Relaxed structures: LuInO2Se

In LuInO2Se at 10 GPa, every Lu atom was replaced by Al, Y or La. Each began in the structure of LuInO2Se, and the atoms and the lattice relaxed at 10 GPa within its symmetry.

AlInO2Se (P2/m), at 10 GPa, relaxed in PBEsol (VASP):
{"group": "P2/m", "cell": {"a": 3.828, "b": 3.355, "c": 5.661, "beta": 109.43}, "sites": [["Al", "1f", 0, 0.5, 0.5], ["In", "1d", 0.5, 0, 0], ["O", "2n", 0.1639, 0.5, 0.8286], ["Se", "1g", 0.5, 0, 0.5]]}

LaInO2Se (P2/m), at 10 GPa, relaxed in PBEsol (VASP):
{"group": "P2/m", "cell": {"a": 4.926, "b": 3.396, "c": 5.415, "beta": 104.22}, "sites": [["In", "1d", 0.5, 0, 0], ["La", "1f", 0, 0.5, 0.5], ["O", "2n", 0.224, 0.5, 0.9035], ["Se", "1g", 0.5, 0, 0.5]]}
